Relaxed structures: Fd-3m Ge(110) on R-3m SrZrN2(10-14)

3 cells of Ge(110) on 3 of SrZrN2(10-14), with [1-1-2] along [20-2-1]; the film is strained by +3.2% and +2.1% in the plane and −1.2% along its normal. The learned potential PET-MAD placed the film on the substrate, for up to three pairs of terminations. DFT then relaxed up to 6 Å on each side of the interface, with the rest of the substrate held and the rest of the film rigid, and the same atoms of each slab alone.

The interface (Ge66H6N60Sr30Zr30), relaxed in r2SCAN+rVV10:
192
Lattice="0 7.0762 0 -10.1092 0 0 0 0 60.48" pbc="T T F"
Sr -8.425 6.736 7.331
Sr -5.055 6.736 7.331
Sr -1.685 6.736 7.331
N -6.747 1.75 7.553
N -3.377 1.75 7.553
N -0.007 1.75 7.553
Zr -8.423 3.191 7.762
Zr -5.053 3.191 7.762
Zr -1.683 3.191 7.762
N -6.745 4.767 7.771
N -3.376 4.767 7.771
N -0.006 4.767 7.771
N -8.426 3.311 9.842
N -5.057 3.311 9.842
N -1.687 3.311 9.842
Sr -10.108 1.275 10.002
Sr -6.738 1.275 10.002
Sr -3.368 1.275 10.002
Zr -6.74 4.92 9.963
Zr -3.371 4.92 9.963
Zr -0.001 4.92 9.963
N -8.426 6.377 10.127
N -5.056 6.377 10.127
N -1.687 6.377 10.127
N -6.74 4.934 12.257
N -3.37 4.934 12.257
N 0 4.934 12.257
Sr -8.424 2.919 12.418
Sr -5.055 2.919 12.418
Sr -1.685 2.919 12.418
Zr -8.424 6.458 12.418
Zr -5.055 6.458 12.418
Zr -1.685 6.458 12.418
N -6.74 0.905 12.58
N -3.37 0.905 12.58
N 0 0.905 12.58
N -8.424 6.538 14.694
N -5.055 6.538 14.694
N -1.685 6.538 14.694
Zr -6.74 0.986 14.856
Zr -3.37 0.986 14.856
Zr 0 0.986 14.856
Sr -6.74 4.524 14.856
Sr -3.37 4.524 14.856
Sr 0 4.524 14.856
N -8.424 2.51 15.017
N -5.055 2.51 15.017
N -1.685 2.51 15.017
N -6.74 1.067 17.132
N -3.37 1.067 17.132
N 0 1.067 17.132
Zr -8.424 2.591 17.293
Zr -5.055 2.591 17.293
Zr -1.685 2.591 17.293
Sr -8.424 6.129 17.293
Sr -5.055 6.129 17.293
Sr -1.685 6.129 17.293
N -6.74 4.115 17.455
N -3.37 4.115 17.455
N 0 4.115 17.455
N -8.424 2.671 19.569
N -5.055 2.671 19.569
N -1.685 2.671 19.569
Sr -6.74 0.657 19.731
Sr -3.37 0.657 19.731
Sr 0 0.657 19.731
Zr -6.74 4.195 19.731
Zr -3.37 4.195 19.731
Zr 0 4.195 19.731
N -8.424 5.719 19.892
N -5.055 5.719 19.892
N -1.685 5.719 19.892
N -6.74 4.276 22.007
N -3.37 4.276 22.007
N 0 4.276 22.007
Sr -8.424 2.262 22.168
Sr -5.055 2.262 22.168
Sr -1.685 2.262 22.168
Zr -8.424 5.8 22.168
Zr -5.055 5.8 22.168
Zr -1.685 5.8 22.168
N -6.74 0.248 22.33
N -3.37 0.248 22.33
N 0 0.248 22.33
N -8.424 5.881 24.444
N -5.055 5.881 24.444
N -1.685 5.881 24.444
Zr -6.74 0.329 24.606
Zr -3.37 0.329 24.606
Zr 0 0.329 24.606
Sr -6.74 3.867 24.606
Sr -3.37 3.867 24.606
Sr 0 3.867 24.606
N -8.424 1.853 24.767
N -5.055 1.853 24.767
N -1.685 1.853 24.767
N -6.737 0.427 26.872
N -3.375 0.421 26.881
N -0.011 0.408 26.873
Zr -5.082 1.859 27.015
Zr -1.699 1.86 27.026
Sr -5.084 5.51 27.036
Zr -8.404 1.869 27.054
Sr -1.678 5.539 27.107
N -6.746 3.468 27.216
N -3.376 3.499 27.204
N -0.014 3.558 27.2
Sr -8.418 5.56 27.191
N -5.059 2.042 29.223
N -8.52 2.063 29.15
N -1.654 2.057 29.155
Zr -0.049 3.428 29.255
Zr -6.645 3.499 29.327
Zr -3.456 3.504 29.279
N -5.086 4.93 29.42
Sr -3.383 0.034 29.627
N -1.715 4.941 29.863
N -8.421 5.074 29.89
Sr -6.678 0.033 30.013
Sr -10.083 0.21 29.989
Ge -8.823 4.695 31.757
Ge -1.343 5.053 31.788
Ge -8.049 2.263 32.087
Ge -2.097 0.356 32.268
Ge -4.588 0.126 32.367
Ge -5.729 2.198 32.816
Ge -2.049 3.677 33.906
Ge -8.04 5.971 33.955
Ge -4.53 3.796 34.109
Ge -8.86 1.252 34.194
Ge -1.227 1.337 34.239
Ge -5.56 6.008 34.203
Ge -5.481 2.476 36.046
Ge -8.885 4.822 36.013
Ge -1.282 4.843 35.993
Ge -4.655 0.133 36.113
Ge -2.147 0.111 36.118
Ge -7.983 2.486 36.1
Ge -8.872 1.287 38.051
Ge -1.268 1.305 38.051
Ge -2.132 3.646 38.051
Ge -4.637 3.664 38.051
Ge -8.007 6.023 38.051
Ge -5.502 6.005 38.051
Ge -4.637 0.126 40.027
Ge -2.132 0.108 40.027
Ge -8.007 2.485 40.027
Ge -5.502 2.467 40.027
Ge -8.872 4.825 40.027
Ge -1.268 4.843 40.027
Ge -8.872 1.287 42.004
Ge -1.268 1.305 42.003
Ge -2.132 3.646 42.004
Ge -4.637 3.664 42.003
Ge -8.007 6.023 42.003
Ge -5.502 6.005 42.004
Ge -4.637 0.126 43.98
Ge -2.132 0.108 43.98
Ge -8.007 2.485 43.98
Ge -5.502 2.467 43.98
Ge -8.872 4.825 43.98
Ge -1.268 4.843 43.98
Ge -8.872 1.287 45.956
Ge -1.268 1.305 45.956
Ge -2.132 3.646 45.956
Ge -4.637 3.664 45.956
Ge -8.007 6.023 45.956
Ge -5.502 6.005 45.956
Ge -4.638 0.125 47.932
Ge -2.13 0.11 47.934
Ge -8.008 2.484 47.932
Ge -5.499 2.469 47.934
Ge -8.869 4.827 47.934
Ge -1.268 4.842 47.932
Ge -8.873 1.286 49.91
Ge -1.265 1.311 49.908
Ge -2.133 3.645 49.91
Ge -4.635 3.67 49.908
Ge -8.004 6.028 49.908
Ge -5.503 6.003 49.91
Ge -2.153 0.086 51.834
Ge -4.618 0.157 51.833
Ge -5.522 2.445 51.834
Ge -7.988 2.515 51.833
Ge -8.892 4.803 51.834
Ge -1.248 4.874 51.833
H -1.669 0.784 53.12
H -8.476 1.817 53.117
H -5.038 3.143 53.12
H -1.737 4.175 53.117
H -8.408 5.502 53.12
H -5.106 6.534 53.117

The strained slab of Fd-3m Ge(110) alone (Ge66H6), relaxed in r2SCAN+rVV10:
72
Lattice="0 7.0762 0 -10.1092 0 0 0 0 34.56" pbc="T T F"
Ge -8.88 5.124 6.611
Ge -5.026 7.034 6.61
Ge -1.182 5.118 7.328
Ge -2.614 7.039 7.33
Ge -5.799 2.218 7.393
Ge -8.107 2.862 7.389
Ge -8.216 6.008 8.896
Ge -5.685 6.148 8.896
Ge -9.105 1.269 8.956
Ge -1.477 1.374 8.963
Ge -2.315 3.707 8.963
Ge -4.796 3.81 8.957
Ge -4.841 0.181 10.926
Ge -2.337 0.171 10.944
Ge -8.211 2.54 10.918
Ge -5.689 2.538 10.918
Ge -9.059 4.897 10.925
Ge -1.454 4.908 10.945
Ge -9.067 1.35 12.921
Ge -1.463 1.368 12.921
Ge -4.833 3.727 12.921
Ge -2.327 3.709 12.921
Ge -8.203 6.086 12.921
Ge -5.697 6.068 12.921
Ge -4.833 0.189 14.897
Ge -2.327 0.171 14.898
Ge -8.203 2.548 14.897
Ge -5.697 2.529 14.898
Ge -9.067 4.888 14.898
Ge -1.463 4.906 14.897
Ge -9.067 1.35 16.874
Ge -1.463 1.368 16.874
Ge -4.833 3.727 16.874
Ge -2.327 3.709 16.874
Ge -8.203 6.086 16.874
Ge -5.697 6.068 16.874
Ge -4.833 0.189 18.85
Ge -8.203 2.548 18.85
Ge -1.463 4.906 18.85
Ge -2.327 0.171 18.85
Ge -5.697 2.529 18.85
Ge -9.067 4.888 18.85
Ge -9.067 1.35 20.827
Ge -1.463 1.368 20.826
Ge -4.833 3.727 20.826
Ge -2.327 3.709 20.827
Ge -8.203 6.086 20.826
Ge -5.697 6.068 20.827
Ge -4.833 0.188 22.802
Ge -2.325 0.172 22.804
Ge -8.203 2.547 22.802
Ge -5.695 2.531 22.804
Ge -9.064 4.89 22.804
Ge -1.464 4.905 22.802
Ge -9.068 1.349 24.78
Ge -1.46 1.374 24.779
Ge -4.83 3.732 24.779
Ge -2.329 3.707 24.78
Ge -8.2 6.091 24.779
Ge -5.698 6.066 24.78
Ge -2.348 0.149 26.704
Ge -4.813 0.219 26.703
Ge -5.718 2.508 26.704
Ge -8.183 2.578 26.703
Ge -9.088 4.866 26.704
Ge -1.443 4.937 26.703
H -1.864 0.847 27.99
H -8.671 1.879 27.987
H -5.234 3.206 27.99
H -1.932 4.238 27.987
H -8.604 5.565 27.99
H -5.302 6.597 27.987
